Relaxed point defects in Cd3BeSe4 (P-43m)

Each is one defect in a periodic cell, named by the atoms that it adds and removes. Nearby atoms may have rearranged, and its site needn't be the most stable one. Unless it was free, the lattice is the bulk crystal's, which may come from another functional.

Si in place of one Se atom (Be12Cd36Se47Si, charge -1, atomic moments summing to 0.5 μB), relaxed in r2SCAN+rVV10:
96
Lattice="5.8545 11.709 5.8545 5.8545 5.8545 -11.709 -5.8545 11.709 -5.8545" pbc="T T T"
Si 1.109 18.852 -16.354
Cd 2.921 11.72 -14.633
Cd 0.017 14.698 -14.636
Cd 2.909 23.34 -14.634
Se 1.36 16.361 -13.093
Se 4.557 12.99 -12.997
Se 4.527 24.686 -13.028
Cd 2.911 14.675 -11.781
Cd 2.972 8.795 -11.674
Be 5.861 11.643 -11.692
Be 0.008 11.707 -11.717
Be -0.008 17.534 -11.706
Be 5.853 17.542 -11.704
Cd 2.919 20.507 -11.715
Be 5.857 23.419 -11.697
Se 1.327 13.03 -10.438
Se 7.167 12.982 -10.393
Se -1.313 16.233 -10.378
Se 4.543 16.235 -10.4
Se 1.312 18.865 -10.404
Se 7.139 18.876 -10.416
Se 4.545 22.111 -10.388
Se 7.158 24.746 -10.396
Se 4.582 10.376 -10.338
Cd 2.952 5.876 -8.778
Cd 5.958 8.605 -8.759
Cd -2.935 11.716 -8.764
Cd 2.935 11.707 -8.808
Cd 0.023 14.623 -8.79
Cd 5.847 14.597 -8.785
Cd 8.736 17.544 -8.823
Cd 2.939 17.571 -8.79
Cd 0.007 20.473 -8.776
Cd 5.859 20.492 -8.77
Cd 2.939 23.437 -8.771
Se 1.341 10.374 -7.171
Se -1.237 12.976 -7.195
Se 1.332 16.241 -7.172
Se 7.149 16.228 -7.173
Se -1.301 18.846 -7.166
Se 4.556 18.862 -7.158
Se 10.328 18.856 -7.228
Se 1.316 22.106 -7.164
Se 7.176 22.098 -7.156
Se 4.566 24.749 -7.171
Se 4.499 7.144 -7.075
Se 7.117 10.386 -7.142
Se 4.537 13.001 -7.147
Be 0.02 11.664 -5.865
Cd 8.752 14.587 -5.865
Be 0.01 17.531 -5.861
Cd 2.94 20.492 -5.854
Be -0.007 5.844 -5.835
Cd -2.934 8.829 -5.839
Cd 2.901 8.762 -5.8
Be 5.84 11.684 -5.832
Cd 2.929 14.623 -5.839
Be 5.863 17.545 -5.85
Cd -2.879 14.381 -5.655
Se -1.298 16.237 -4.566
Se 10.343 16.22 -4.578
Se 1.323 18.848 -4.569
Se 7.169 18.868 -4.553
Se 1.283 7.135 -4.497
Se -1.325 10.443 -4.519
Se 4.529 10.39 -4.51
Se 1.3 13.01 -4.539
Se 7.137 13.002 -4.525
Se 4.541 16.255 -4.532
Se 4.548 22.115 -4.546
Cd -2.951 12.058 -3.065
Cd -0.018 20.431 -2.957
Cd 0.028 2.937 -2.875
Cd 2.895 5.797 -2.879
Cd -0.045 8.79 -2.919
Cd 2.913 11.72 -2.907
Cd 5.851 14.64 -2.908
Cd 0.005 14.657 -2.918
Cd 2.937 17.586 -2.91
Cd 5.856 20.481 -2.933
Se 1.274 22.06 -1.37
Se 1.309 10.382 -1.301
Se -1.277 13.037 -1.276
Se 4.546 13.011 -1.291
Se 1.324 16.264 -1.296
Se 7.162 16.263 -1.307
Se 4.545 18.887 -1.282
Se 1.378 4.448 -1.2
Cd 2.923 8.742 -0.001
Be 5.854 11.691 0.012
Cd 2.934 14.636 0.017
Cd 8.772 14.631 0.001
Se 4.533 10.374 1.3
Se 7.152 13.016 1.316
Se 4.55 16.242 1.335
Be 5.778 11.675 5.764

Si in place of one Se atom (Be12Cd36Se47Si, charge +1, atomic moments summing to 0.5 μB), relaxed in r2SCAN+rVV10:
96
Lattice="5.8545 11.709 5.8545 5.8545 5.8545 -11.709 -5.8545 11.709 -5.8545" pbc="T T T"
Si 1.03 18.808 -16.395
Cd 2.923 11.728 -14.622
Se 1.345 16.382 -13.167
Se 4.574 12.969 -12.982
Se 4.564 18.92 -12.987
Se 4.557 24.734 -12.99
Cd 2.919 14.682 -11.8
Be 5.871 11.635 -11.657
Be 0.006 11.729 -11.712
Be 5.843 17.547 -11.71
Be 0.006 17.574 -11.735
Cd 2.947 20.522 -11.66
Be 5.862 23.415 -11.684
Se 4.555 10.33 -10.357
Se 7.157 12.99 -10.397
Se 1.327 13.057 -10.422
Se -1.303 16.248 -10.421
Se 4.519 16.25 -10.419
Se 1.298 18.874 -10.417
Se 7.111 18.901 -10.438
Se 4.555 22.136 -10.36
Se 7.163 24.742 -10.386
Cd 8.677 17.517 -8.876
Cd 2.908 11.703 -8.785
Cd -0.014 14.63 -8.779
Cd 5.812 14.612 -8.801
Cd 2.905 17.568 -8.79
Cd 5.851 20.494 -8.752
Cd 2.919 23.45 -8.759
Cd 5.844 26.383 -8.811
Cd 5.934 8.77 -8.708
Cd 8.778 11.739 -8.745
Se 10.263 18.869 -7.285
Se 4.528 7.157 -7.172
Se 1.297 10.388 -7.153
Se -1.337 12.977 -7.153
Se 4.531 12.993 -7.161
Se 1.304 16.234 -7.168
Se 7.126 16.228 -7.18
Se 4.533 18.859 -7.167
Se 1.302 22.097 -7.174
Se 7.163 22.125 -7.151
Se 4.561 24.766 -7.168
Se 7.181 10.422 -7.117
Cd 8.734 14.609 -5.873
Be 5.828 17.537 -5.86
Be 0.024 17.554 -5.865
Cd 2.947 20.511 -5.862
Be -0.001 5.862 -5.827
Cd 2.903 8.766 -5.825
Be -0.011 11.682 -5.84
Be 5.829 11.7 -5.825
Cd 2.923 14.616 -5.849
Cd 8.761 20.483 -5.849
Cd -2.77 14.557 -5.638
Se 10.361 16.27 -4.582
Se 1.333 18.867 -4.568
Se 7.123 18.874 -4.56
Se 1.309 7.138 -4.475
Se 4.526 10.385 -4.531
Se -1.387 10.452 -4.518
Se 1.281 13.018 -4.545
Se 7.134 13.02 -4.522
Se 4.524 16.249 -4.538
Se -1.25 16.296 -4.465
Se 4.549 22.142 -4.545
Cd -2.922 12.053 -3.03
Cd 8.749 17.583 -2.952
Cd -0.032 20.446 -2.979
Cd 2.879 23.418 -2.954
Cd 2.918 5.768 -2.878
Cd -0.062 8.794 -2.916
Cd 5.837 8.756 -2.92
Cd 2.906 11.718 -2.933
Cd 0.071 14.661 -2.869
Cd 5.832 14.65 -2.905
Cd 2.951 17.604 -2.912
Cd 5.832 20.497 -2.931
Se 1.259 22.084 -1.37
Se 4.528 7.125 -1.302
Se 1.283 10.397 -1.32
Se 4.53 13.009 -1.307
Se 1.353 16.293 -1.272
Se 7.151 16.282 -1.305
Se 4.548 18.906 -1.268
Se 1.348 4.345 -1.161
Cd 2.896 8.764 -0.026
Be 5.835 11.682 -0.017
Cd 2.951 14.64 0.023
Cd 8.762 14.648 -0.019
Cd 2.888 20.524 0.003
Se 4.518 10.375 1.282
Se 7.143 13.018 1.274
Se 4.556 16.268 1.338
Cd 5.847 14.612 2.92
Be 5.676 11.659 5.648

Na in place of one Cd atom (Be6Cd17NaSe24, charge +1), relaxed in r2SCAN+rVV10:
48
Lattice="-5.8545 -5.8545 5.8545 -5.8545 5.8545 5.8545 -5.8545 0 -11.709" pbc="T T T"
Se -7.169 -1.316 -10.352
Se -10.387 4.518 -7.162
Se -7.304 1.141 -6.981
Be -5.766 0.032 -5.855
Cd -8.717 -2.639 -5.826
Cd -8.906 2.811 -5.79
Se -4.509 1.426 -4.596
Se -6.869 -1.333 -4.539
Se -10.485 1.235 -4.447
Se -10.013 -3.752 -3.781
Cd -8.603 -0.028 -3.108
Cd -2.984 0.036 -2.991
Na -12.457 -2.921 -2.855
Cd -11.683 2.921 -2.871
Cd -5.874 2.933 -2.933
Se -9.982 -2.051 -2.072
Se -10.36 4.593 -1.368
Se -4.498 -1.275 -1.286
Se -7.204 1.296 -1.337
Se -13.149 1.383 -1.263
Cd -8.794 2.953 -0.062
Cd -8.586 -3.018 -0.04
Be -5.856 0.011 -0.023
Be -12.137 0.376 0.361
Se -10.369 1.245 1.242
Se -13.109 -1.323 1.281
Se -7.192 -1.271 1.288
Se -4.523 1.291 1.292
Se -7.188 4.539 1.306
Cd -5.845 2.921 2.846
Cd -5.882 -2.922 2.875
Cd -14.499 0.047 3.041
Cd -8.802 -0.041 2.97
Cd -2.992 -0.022 2.974
Cd -11.575 2.88 2.99
Se -7.167 -4.565 4.518
Se -10.394 -1.378 4.542
Se -4.655 -1.32 4.543
Se -7.18 1.381 4.474
Se -12.796 1.228 4.601
Be -6.231 5.467 5.495
Be -5.947 0.054 5.811
Cd -8.763 -2.945 5.862
Be -11.623 -0.08 5.908
Cd -8.795 2.904 5.872
Se -7.259 -1.186 7.047
Se -10.404 1.314 7.191
Cd -8.799 0.012 8.757

Na in place of one Cd atom (Be12Cd35NaSe48, charge -1), loosely relaxed in r2SCAN+rVV10:
96
Lattice="5.8545 11.709 5.8545 5.8545 5.8545 -11.709 -5.8545 11.709 -5.8545" pbc="T T T"
Cd 2.883 17.591 -14.677
Cd 2.921 11.721 -14.629
Cd 0 14.649 -14.636
Se 1.315 16.246 -13.009
Se 4.516 18.867 -13.014
Cd 2.974 8.813 -11.69
Be 0.007 11.701 -11.71
Cd -2.925 14.637 -11.71
Cd 2.929 14.623 -11.713
Be -0.017 17.518 -11.674
Be 5.834 17.561 -11.712
Cd 2.883 20.526 -11.733
Be 5.85 23.413 -11.707
Se 4.573 10.448 -10.455
Se 1.313 13.009 -10.402
Se -1.309 16.207 -10.355
Se 4.539 16.249 -10.39
Se 1.311 18.857 -10.394
Se 7.145 18.874 -10.407
Se 4.544 22.107 -10.396
Cd 0.031 8.779 -8.779
Na 5.858 8.782 -8.781
Cd -2.92 11.717 -8.782
Cd 2.978 11.691 -8.818
Cd 8.732 11.691 -8.75
Cd 0.014 14.6 -8.76
Cd 5.853 14.617 -8.781
Cd 2.93 17.574 -8.771
Cd 8.77 17.575 -8.787
Cd 5.85 20.497 -8.778
Cd 2.933 23.429 -8.785
Cd 2.976 5.884 -8.748
Se 1.348 10.397 -7.167
Se -1.298 13.001 -7.154
Se 7.164 16.248 -7.17
Se 1.312 16.25 -7.16
Se 4.557 18.871 -7.151
Se 1.314 22.107 -7.168
Se 7.165 22.103 -7.168
Se 4.552 24.725 -7.16
Se 4.584 7.103 -7.11
Se 7.139 10.456 -7.109
Se 4.549 13.022 -7.141
Cd 2.98 8.741 -5.883
Cd -2.923 8.784 -5.857
Be 0.018 11.692 -5.863
Cd 2.932 14.639 -5.85
Cd 8.783 14.625 -5.855
Be -0.017 17.542 -5.857
Cd 2.929 20.49 -5.853
Be 0.003 5.848 -5.84
Be 5.878 11.736 -5.813
Cd -2.97 14.59 -5.838
Be 5.87 17.559 -5.844
Se 1.311 7.169 -4.55
Se -1.307 10.408 -4.558
Se -4.578 12.96 -4.605
Se 10.398 16.245 -4.56
Se 1.303 18.857 -4.565
Se 4.54 10.414 -4.531
Se 1.299 13.028 -4.543
Se 7.159 13.063 -4.498
Se -1.346 16.253 -4.549
Se 4.541 16.267 -4.533
Se 7.191 18.869 -4.549
Se 4.551 22.101 -4.542
Cd 0.01 8.807 -2.958
Cd -0.019 20.461 -2.953
Cd 0.001 2.924 -2.911
Cd 2.928 5.859 -2.939
Cd 5.856 8.779 -2.942
Cd 2.923 11.722 -2.926
Cd -0.039 14.635 -2.927
Cd 5.844 14.666 -2.89
Cd 2.922 17.581 -2.919
Se -1.302 7.202 -1.351
Se 1.317 22.061 -1.365
Se 1.315 4.556 -1.32
Se 4.549 7.166 -1.312
Se 1.304 10.415 -1.312
Se 4.539 13.019 -1.293
Se 1.301 16.251 -1.318
Se 7.169 16.266 -1.298
Se -1.31 18.864 -1.312
Se 4.558 18.871 -1.306
Be -0.019 5.877 -0.036
Cd 2.921 8.785 -0.011
Be 5.855 11.7 0.002
Cd 2.918 14.641 0.006
Be 0.025 23.371 -0.038
Se 1.307 7.172 1.288
Se 4.533 10.4 1.304
Se 7.16 13.016 1.305
Se 4.537 16.251 1.319
Se 1.306 18.874 1.303
Se 4.546 12.996 4.536
